Relaxed structures from a DFT study of Ni(acac) adsorbed on Al/Ni-terminated NiAl(110) precovered with 6.4 O per nm²

They can include metastable forms and reference structures, such as a clean host or a free molecule. Learned potentials proposed many of the starting structures, and made any amorphous part.

A slab (Al32C5H7Ni33O8), relaxed in rev-vdW-DF2 with the first 32 atoms held:
85
Lattice="9.9787 0 0 -3.3262 9.408 0 0 0 25" pbc="T T F"
Ni 0 0 6
Al 2.495 0 6
Ni 4.989 0 6
Al 7.484 0 6
Al -0.832 2.352 6
Ni 1.663 2.352 6
Al 4.158 2.352 6
Ni 6.652 2.352 6
Ni -1.663 4.704 6
Al 0.832 4.704 6
Ni 3.326 4.704 6
Al 5.821 4.704 6
Al -2.495 7.056 6
Ni 0 7.056 6
Al 2.495 7.056 6
Ni 4.989 7.056 6
Al 0.832 1.176 8.037
Ni 3.326 1.176 8.037
Al 5.821 1.176 8.037
Ni 8.316 1.176 8.037
Ni 0 3.528 8.037
Al 2.495 3.528 8.037
Ni 4.989 3.528 8.037
Al 7.484 3.528 8.037
Al -0.832 5.88 8.037
Ni 1.663 5.88 8.037
Al 4.158 5.88 8.037
Ni 6.653 5.88 8.037
Ni -1.663 8.232 8.037
Al 0.832 8.232 8.037
Ni 3.326 8.232 8.037
Al 5.821 8.232 8.037
Al 4.135 2.369 10.039
Al 9.123 2.357 10.036
Al 5.796 4.716 10.021
Ni 4.95 7.046 10.046
Al 2.481 7.084 10.034
Al 7.442 7.094 9.996
Al 4.165 9.406 10.018
Ni -0.007 0.041 10.059
Al 2.452 0.009 10.061
Ni 4.994 0.034 10.073
Ni 6.627 2.33 10.08
Ni 1.651 2.371 10.092
Al 0.811 4.724 10.054
Ni 3.3 4.713 10.095
Ni 8.287 4.693 10.078
Ni -0.005 7.095 10.076
Ni 8.152 1.237 11.899
Ni 3.182 1.277 11.916
Ni -0.231 3.63 11.942
Ni 4.857 3.657 11.91
Ni 6.585 5.969 11.88
Ni 1.491 6.085 11.948
Ni 3.218 8.385 11.888
Ni -1.815 8.182 11.968
Al -0.884 5.934 12.128
Al 7.366 3.646 12.282
Al 0.674 8.329 12.259
Al 0.742 1.167 12.426
Al 5.732 1.26 12.443
Al 2.398 3.619 12.391
Al 4.122 5.991 12.396
O 4.373 0.39 13.24
O 1.026 2.781 13.171
O 6.077 2.835 13.249
O 2.717 5.191 13.186
O 4.323 7.553 13.241
O 9.298 0.516 13.292
Al 5.987 8.161 13.344
Ni -2.224 6.543 13.891
O 7.728 5.026 15.024
O 6.46 7.605 15.06
H 3.889 8.042 15.762
H 6.344 2.789 15.876
C 6.914 4.821 15.982
C 5.744 7.048 16.023
C 5.976 5.768 16.488
H 7.957 3.046 16.567
C 6.929 3.433 16.556
C 4.64 7.902 16.558
H 5.028 8.898 16.819
H 5.335 5.426 17.3
H 4.156 7.45 17.432
H 6.487 3.385 17.558

A slab (Al32C5H7Ni33O8), relaxed in rev-vdW-DF2 with the first 32 atoms held:
85
Lattice="9.9787 0 0 -3.3262 9.408 0 0 0 25" pbc="T T F"
Ni 0 0 6
Al 2.495 0 6
Ni 4.989 0 6
Al 7.484 0 6
Al -0.832 2.352 6
Ni 1.663 2.352 6
Al 4.158 2.352 6
Ni 6.652 2.352 6
Ni -1.663 4.704 6
Al 0.832 4.704 6
Ni 3.326 4.704 6
Al 5.821 4.704 6
Al -2.495 7.056 6
Ni 0 7.056 6
Al 2.495 7.056 6
Ni 4.989 7.056 6
Al 0.832 1.176 8.037
Ni 3.326 1.176 8.037
Al 5.821 1.176 8.037
Ni 8.316 1.176 8.037
Ni 0 3.528 8.037
Al 2.495 3.528 8.037
Ni 4.989 3.528 8.037
Al 7.484 3.528 8.037
Al -0.832 5.88 8.037
Ni 1.663 5.88 8.037
Al 4.158 5.88 8.037
Ni 6.653 5.88 8.037
Ni -1.663 8.232 8.037
Al 0.832 8.232 8.037
Ni 3.326 8.232 8.037
Al 5.821 8.232 8.037
Al 2.455 0.027 10.043
Al 7.489 0.004 10.031
Al 4.127 2.374 10.047
Al 9.109 2.361 10.035
Al 5.782 4.697 10.009
Al 2.489 7.081 10.035
Al 7.452 7.103 9.982
Ni 5 0.035 10.071
Ni 9.96 0.035 10.082
Ni 6.612 2.326 10.072
Ni 1.637 2.38 10.107
Al 0.794 4.725 10.053
Ni 3.291 4.714 10.107
Ni 8.249 4.675 10.076
Ni 0.007 7.121 10.069
Ni 4.961 7.053 10.054
Ni 6.577 5.953 11.834
Ni 3.154 1.281 11.923
Ni 8.146 1.269 11.904
Ni -0.31 3.647 11.947
Ni 4.883 3.656 11.917
Ni 1.483 6.076 11.944
Ni -1.756 8.218 11.94
Ni 3.222 8.366 11.901
Al -0.906 5.974 12.048
Al 0.709 8.331 12.249
Al 0.736 1.21 12.43
Al 5.73 1.249 12.413
Al 2.362 3.607 12.398
Al 4.124 5.955 12.442
Al 7.373 3.873 12.827
Al 5.978 8.148 12.946
O 4.359 0.401 13.221
O 0.963 2.82 13.201
O 2.693 5.174 13.196
O 9.31 0.486 13.276
O 6.037 2.784 13.275
O 4.343 7.532 13.261
Ni -2.302 6.568 13.859
O 7.787 4.66 14.498
H 9.071 2.391 15.151
O -1.772 7.294 15.524
H 7.383 2.323 15.683
C 8.235 4.279 15.679
C 8.354 2.806 15.88
C -1.416 6.619 16.545
C -1.392 5.2 16.65
H 8.69 2.56 16.893
H 0 7.923 17.462
H -1.038 4.789 17.595
C -0.955 7.439 17.722
H -1.68 8.242 17.914
H -0.814 6.837 18.627

A slab (Al32C5H7Ni33O8), relaxed in rev-vdW-DF2 with the first 32 atoms held:
85
Lattice="9.9787 0 0 -3.3262 9.408 0 0 0 25" pbc="T T F"
Ni 0 0 6
Al 2.495 0 6
Ni 4.989 0 6
Al 7.484 0 6
Al -0.832 2.352 6
Ni 1.663 2.352 6
Al 4.158 2.352 6
Ni 6.652 2.352 6
Ni -1.663 4.704 6
Al 0.832 4.704 6
Ni 3.326 4.704 6
Al 5.821 4.704 6
Al -2.495 7.056 6
Ni 0 7.056 6
Al 2.495 7.056 6
Ni 4.989 7.056 6
Al 0.832 1.176 8.037
Ni 3.326 1.176 8.037
Al 5.821 1.176 8.037
Ni 8.316 1.176 8.037
Ni 0 3.528 8.037
Al 2.495 3.528 8.037
Ni 4.989 3.528 8.037
Al 7.484 3.528 8.037
Al -0.832 5.88 8.037
Ni 1.663 5.88 8.037
Al 4.158 5.88 8.037
Ni 6.653 5.88 8.037
Ni -1.663 8.232 8.037
Al 0.832 8.232 8.037
Ni 3.326 8.232 8.037
Al 5.821 8.232 8.037
Al 2.469 0.028 10.019
Al 7.477 0.004 10.022
Al 4.131 2.369 10.033
Al 9.13 2.366 10.037
Al 5.784 4.712 10.01
Al 2.476 7.068 10.038
Al 7.454 7.083 9.987
Ni 4.991 0.029 10.073
Ni 9.96 0.02 10.082
Ni 6.625 2.337 10.071
Ni 1.642 2.373 10.108
Al 0.805 4.723 10.057
Ni 3.297 4.715 10.107
Ni 8.285 4.7 10.07
Ni -0.007 7.088 10.074
Ni 4.965 7.066 10.076
Ni 3.169 1.271 11.908
Ni 8.146 1.267 11.884
Ni 4.845 3.645 11.904
Ni 6.611 5.943 11.864
Ni -1.735 8.241 11.89
Ni 3.185 8.362 11.886
Ni -0.244 3.666 11.962
Ni 1.453 6.064 11.963
Al -0.947 5.961 12.186
Al 7.35 3.642 12.273
Al 0.682 8.321 12.278
Al 2.384 3.607 12.418
Al 0.769 1.198 12.468
Al 5.727 1.244 12.458
Al 4.113 5.934 12.455
Al 5.87 8.203 12.673
O 4.352 0.397 13.239
O 9.3 0.482 13.225
O 0.996 2.808 13.216
O 6.065 2.827 13.235
O 2.678 5.181 13.219
O 4.318 7.532 13.221
Ni -2.384 6.905 13.874
O 6.491 5.862 14.98
O -1.976 8.225 15.143
H 4.079 5.441 16.134
C 6.047 6.257 16.121
C -2.584 8.34 16.271
H 0.738 1.05 16.495
H 5.336 4.31 16.658
C 5.006 5.356 16.727
C 6.446 7.434 16.771
C 1.103 0.169 17.047
H 2.196 0.259 17.11
H 5.993 7.658 17.735
H 4.786 5.615 17.769
H 0.669 0.17 18.053

A slab (Al32C5H7Ni33O8), relaxed in rev-vdW-DF2 with the first 32 atoms held:
85
Lattice="9.9787 0 0 -3.3262 9.408 0 0 0 25" pbc="T T F"
Ni 0 0 6
Al 2.495 0 6
Ni 4.989 0 6
Al 7.484 0 6
Al -0.832 2.352 6
Ni 1.663 2.352 6
Al 4.158 2.352 6
Ni 6.652 2.352 6
Ni -1.663 4.704 6
Al 0.832 4.704 6
Ni 3.326 4.704 6
Al 5.821 4.704 6
Al -2.495 7.056 6
Ni 0 7.056 6
Al 2.495 7.056 6
Ni 4.989 7.056 6
Al 0.832 1.176 8.037
Ni 3.326 1.176 8.037
Al 5.821 1.176 8.037
Ni 8.316 1.176 8.037
Ni 0 3.528 8.037
Al 2.495 3.528 8.037
Ni 4.989 3.528 8.037
Al 7.484 3.528 8.037
Al -0.832 5.88 8.037
Ni 1.663 5.88 8.037
Al 4.158 5.88 8.037
Ni 6.653 5.88 8.037
Ni -1.663 8.232 8.037
Al 0.832 8.232 8.037
Ni 3.326 8.232 8.037
Al 5.821 8.232 8.037
Al 2.463 0.036 10.033
Al 7.46 0.004 10.009
Al -0.836 2.373 10.028
Al 5.77 4.734 10.03
Al 2.472 7.047 10.029
Ni 4.967 7.087 10.048
Al 7.431 7.057 10.033
Ni 4.983 0.024 10.055
Ni 9.952 0.011 10.061
Ni 6.622 2.337 10.078
Ni 1.646 2.377 10.106
Al 4.142 2.388 10.063
Al 0.815 4.742 10.054
Ni 3.283 4.705 10.103
Ni 8.294 4.713 10.061
Ni -0.017 7.096 10.062
Ni 8.193 1.229 11.858
Ni 3.172 1.288 11.928
Ni -0.188 3.694 11.946
Ni -1.717 8.232 11.889
Ni 3.168 8.32 11.858
Ni 4.827 3.735 11.982
Ni 6.602 5.858 11.965
Ni 1.435 6.098 11.977
Al 7.439 3.571 12.131
Al -0.967 5.98 12.182
Al 5.736 1.22 12.34
Al 0.695 8.349 12.253
Al 0.779 1.237 12.421
Al 5.807 8.208 12.379
Al 2.418 3.699 12.468
O 4.395 0.418 13.229
O 9.376 0.395 13.17
O 6.242 2.726 13.232
O 1.035 2.824 13.209
O 4.334 7.575 13.179
Al 4.188 5.824 13.292
O 2.514 5.268 13.357
Ni 5.82 4.257 14.194
O 4.949 5.669 15.031
O 7.333 4.193 15.394
H 4.522 8.298 15.499
H -0.266 5.471 15.995
C 5.49 6.457 15.955
C 7.619 5.149 16.176
C 4.637 7.615 16.357
C 6.74 6.23 16.491
H 3.628 7.261 16.62
C -0.977 5.13 16.768
H -0.695 4.101 17.026
H 7.092 6.955 17.224
H 5.07 8.158 17.203
H -0.883 5.786 17.642

A slab (Al32Ni32O6), relaxed in rev-vdW-DF2 with the first 32 atoms held:
70
Lattice="9.9787 0 0 -3.3262 9.408 0 0 0 25" pbc="T T F"
Ni 0 0 6
Al 2.495 0 6
Ni 4.989 0 6
Al 7.484 0 6
Al -0.832 2.352 6
Ni 1.663 2.352 6
Al 4.158 2.352 6
Ni 6.652 2.352 6
Ni -1.663 4.704 6
Al 0.832 4.704 6
Ni 3.326 4.704 6
Al 5.821 4.704 6
Al -2.495 7.056 6
Ni 0 7.056 6
Al 2.495 7.056 6
Ni 4.989 7.056 6
Al 0.832 1.176 8.037
Ni 3.326 1.176 8.037
Al 5.821 1.176 8.037
Ni 8.316 1.176 8.037
Ni 0 3.528 8.037
Al 2.495 3.528 8.037
Ni 4.989 3.528 8.037
Al 7.484 3.528 8.037
Al -0.832 5.88 8.037
Ni 1.663 5.88 8.037
Al 4.158 5.88 8.037
Ni 6.653 5.88 8.037
Ni -1.663 8.232 8.037
Al 0.832 8.232 8.037
Ni 3.326 8.232 8.037
Al 5.821 8.232 8.037
Al 2.469 0.026 10.02
Al 7.473 0.008 10.02
Al 4.137 2.367 10.038
Al 9.134 2.372 10.041
Al 5.788 4.72 10.021
Al 2.472 7.061 10.041
Al 7.453 7.078 9.99
Ni 4.996 0.025 10.069
Ni 9.954 0.019 10.07
Ni 6.632 2.338 10.069
Ni 1.648 2.37 10.108
Al 0.807 4.722 10.055
Ni 3.304 4.712 10.108
Ni 8.285 4.705 10.068
Ni -0.01 7.084 10.068
Ni 4.964 7.073 10.07
Ni 3.176 1.258 11.911
Ni 8.168 1.25 11.884
Ni 4.862 3.643 11.912
Ni 6.638 5.933 11.875
Ni -1.718 8.228 11.874
Ni 3.207 8.347 11.884
Ni -0.24 3.686 11.965
Ni 1.434 6.053 11.965
Al -0.967 5.976 12.214
Al 7.368 3.615 12.26
Al 0.711 8.313 12.26
Al 0.781 1.216 12.446
Al 2.397 3.597 12.43
Al 4.104 5.915 12.446
Al 5.748 1.228 12.464
Al 5.853 8.21 12.518
O 4.366 0.385 13.231
O 9.351 0.435 13.201
O 0.992 2.818 13.21
O 6.082 2.811 13.231
O 2.664 5.182 13.209
O 4.37 7.503 13.201
